Relaxed structures: Im-3m K(110) on Pnma Ni3B(011)

2 cells of K(110) on 1 of Ni3B(011), with [001] along [100]; the film is strained by +4.5% and −3.1% in the plane and +0.8% along its normal. The learned potential PET-MAD placed the film on the substrate, for up to three pairs of terminations. DFT then relaxed up to 6 Å on each side of the interface, with the rest of the substrate held and the rest of the film rigid, and the same atoms of each slab alone.

The interface (B16K8Ni48), relaxed in r2SCAN+rVV10:
72
Lattice="5.1392 0 0 0 7.842 0 0 0 40.32" pbc="T T F"
Ni 0.06 1.818 6.788
Ni 2.51 5.739 6.79
Ni 3.364 3.43 6.943
Ni 4.344 7.35 6.943
B 1.933 2.106 7.238
B 0.634 6.026 7.238
Ni 1.576 0.014 7.483
Ni 0.992 3.935 7.484
Ni 3.422 1.348 8.27
Ni 4.287 5.27 8.273
B 4.552 3.098 8.505
B 3.156 7.019 8.505
Ni 0.94 1.857 8.985
Ni 1.629 5.777 8.985
Ni 2.731 3.563 9.314
Ni 4.976 7.485 9.313
Ni 2.42 0.165 10.146
Ni 0.149 4.085 10.147
Ni 4.192 1.901 10.495
Ni 3.516 5.822 10.496
B 0.603 0.659 10.842
B 1.965 4.581 10.843
Ni 1.645 2.355 11.197
Ni 0.923 6.277 11.197
Ni 3.496 3.772 11.856
Ni 4.213 7.693 11.856
B 3.174 1.555 12.201
B 4.535 5.476 12.201
Ni 1.643 0.306 12.544
Ni 0.927 4.227 12.544
Ni 5.001 2.014 12.894
Ni 2.708 5.935 12.894
Ni 2.431 2.584 13.756
Ni 0.138 6.505 13.756
Ni 3.496 0.371 14.106
Ni 4.213 4.292 14.106
B 0.605 3.043 14.45
B 1.965 6.964 14.45
Ni 0.927 0.827 14.794
Ni 1.643 4.748 14.794
Ni 4.223 2.245 15.454
Ni 3.486 6.166 15.454
B 4.537 0.013 15.795
B 3.172 3.934 15.796
Ni 1.616 2.704 16.155
Ni 0.954 6.625 16.155
Ni 2.726 0.515 16.528
Ni 4.983 4.436 16.528
Ni 0.164 1.034 17.332
Ni 2.406 4.955 17.333
Ni 3.492 2.72 17.668
Ni 4.218 6.641 17.668
B 1.97 1.486 18.183
B 0.6 5.406 18.183
Ni 0.864 3.231 18.402
Ni 1.706 7.152 18.403
Ni 3.572 0.637 19.137
Ni 4.138 4.558 19.139
B 4.477 2.463 19.41
B 3.232 6.384 19.409
Ni 0.762 1.151 19.733
Ni 1.808 5.072 19.733
Ni 2.614 2.764 19.908
Ni 5.095 6.685 19.908
K 5.062 3.855 22.035
K 2.656 7.779 22.034
K 2.548 2.89 25.999
K 0.002 6.81 25.998
K 5.116 2.778 29.827
K 2.546 6.699 29.827
K 2.548 2.777 33.6
K 5.117 6.698 33.6

The strained slab of Im-3m K(110) alone (K8), relaxed in r2SCAN+rVV10:
8
Lattice="5.1392 0 0 0 7.842 0 0 0 25.6" pbc="T T F"
K 0.018 3.736 7.162
K 2.592 7.656 7.156
K 2.559 2.948 10.907
K 5.134 6.872 10.901
K 5.109 2.786 14.671
K 2.539 6.707 14.671
K 2.54 2.784 18.444
K 5.11 6.705 18.444

The interface (B16K8Ni48), relaxed in r2SCAN+rVV10:
72
Lattice="5.1392 0 0 0 7.842 0 0 0 40.32" pbc="T T F"
Ni 2.95 1.232 6.576
Ni 4.756 5.153 6.575
Ni 0.046 1.795 7.373
Ni 2.524 5.716 7.375
Ni 3.412 3.44 7.583
Ni 4.296 7.361 7.584
B 1.911 2.138 7.891
B 0.657 6.058 7.89
Ni 0.986 3.907 8.16
Ni 1.581 7.828 8.161
Ni 3.449 1.364 8.966
Ni 4.26 5.285 8.967
B 4.549 3.099 9.209
B 3.159 7.02 9.21
Ni 0.938 1.856 9.637
Ni 1.631 5.777 9.636
Ni 2.724 3.563 9.985
Ni 4.985 7.485 9.984
Ni 2.417 0.175 10.823
Ni 0.152 4.096 10.823
Ni 4.199 1.902 11.173
Ni 3.509 5.823 11.173
B 0.603 0.661 11.52
B 1.966 4.582 11.521
Ni 1.643 2.359 11.863
Ni 0.927 6.28 11.863
Ni 3.496 3.772 12.533
Ni 4.213 7.693 12.533
B 3.174 1.555 12.878
B 4.535 5.476 12.878
Ni 1.643 0.306 13.222
Ni 0.927 4.227 13.222
Ni 5.001 2.014 13.571
Ni 2.708 5.935 13.571
Ni 2.431 2.584 14.434
Ni 0.138 6.505 14.434
Ni 3.496 0.371 14.784
Ni 4.213 4.292 14.784
B 0.605 3.043 15.127
B 1.965 6.964 15.127
Ni 0.924 0.825 15.466
Ni 1.646 4.746 15.466
Ni 4.201 2.245 16.152
Ni 3.507 6.166 16.152
B 4.538 0.022 16.478
B 3.17 3.944 16.478
Ni 1.647 2.683 16.821
Ni 0.921 6.604 16.821
Ni 2.71 0.465 17.18
Ni 4.998 4.385 17.18
Ni 0.099 1.091 18.023
Ni 2.47 5.012 18.025
Ni 3.416 2.777 18.462
Ni 4.293 6.699 18.463
B 1.95 1.458 18.735
B 0.617 5.379 18.734
Ni 0.973 3.239 19.076
Ni 1.595 7.16 19.074
Ni 3.477 0.679 19.784
Ni 4.23 4.599 19.784
B 4.611 2.353 19.905
B 3.095 6.27 19.9
Ni 0.845 1.117 20.344
Ni 1.717 5.042 20.346
K 2.733 2.752 22.238
K 4.948 6.673 22.244
K 5.133 1.763 26.184
K 2.501 5.684 26.185
K 2.523 1.708 30.04
K 5.093 5.629 30.04
K 5.094 1.706 33.813
K 2.525 5.627 33.813

The interface (B16K8Ni48), relaxed in r2SCAN+rVV10:
72
Lattice="5.1392 0 0 0 7.842 0 0 0 40.96" pbc="T T F"
Ni 4.803 5.202 6.623
Ni 2.494 5.689 7.423
Ni 3.445 3.45 7.635
Ni 4.256 7.34 7.643
B 0.658 6.144 7.956
B 2.06 2.158 8.13
Ni 0.969 3.806 8.132
Ni 1.668 0.059 8.257
Ni 3.605 1.358 8.946
Ni 4.292 5.262 8.995
B 4.546 3.146 9.278
B 3.165 7.003 9.256
Ni 0.863 1.846 9.616
Ni 1.633 5.74 9.66
Ni 2.694 3.507 9.978
Ni 5.01 7.461 9.996
Ni 2.432 0.199 10.833
Ni 0.145 4.104 10.876
Ni 4.208 1.908 11.217
Ni 3.502 5.827 11.191
B 0.608 0.647 11.535
B 1.971 4.565 11.528
Ni 1.637 2.352 11.885
Ni 0.933 6.278 11.89
Ni 3.496 3.772 12.555
Ni 4.213 7.693 12.555
B 3.174 1.555 12.9
B 4.535 5.476 12.9
Ni 1.643 0.306 13.243
Ni 0.927 4.227 13.243
Ni 5.001 2.014 13.593
Ni 2.708 5.935 13.593
Ni 2.431 2.584 14.455
Ni 0.138 6.505 14.455
Ni 3.496 0.371 14.805
Ni 4.213 4.292 14.805
B 0.605 3.043 15.148
B 1.965 6.964 15.148
Ni 0.927 0.827 15.493
Ni 1.643 4.748 15.493
Ni 4.21 2.236 16.15
Ni 3.495 6.171 16.179
B 4.533 0.019 16.498
B 3.169 3.941 16.505
Ni 1.646 2.684 16.845
Ni 0.932 6.615 16.85
Ni 2.713 0.477 17.236
Ni 4.991 4.419 17.169
Ni 0.122 1.043 18.046
Ni 2.445 4.996 18.064
Ni 3.509 2.752 18.382
Ni 4.272 6.661 18.468
B 1.962 1.511 18.814
B 0.595 5.359 18.785
Ni 0.812 3.235 19.022
Ni 1.532 7.149 19.14
Ni 3.475 0.608 19.819
Ni 4.178 4.673 19.937
B 3.077 6.346 19.962
B 4.451 2.399 20.157
Ni 0.831 1.185 20.415
Ni 1.732 5.008 20.407
Ni 2.585 2.807 20.567
Ni 0.399 3.324 21.452
K 5.059 6.654 22.313
K 3.06 2.361 23.348
K 2.65 6.191 26.52
K 0.21 2.263 26.961
K 2.713 2.275 30.61
K 0.143 6.196 30.61
K 0.145 2.274 34.384
K 2.714 6.195 34.384
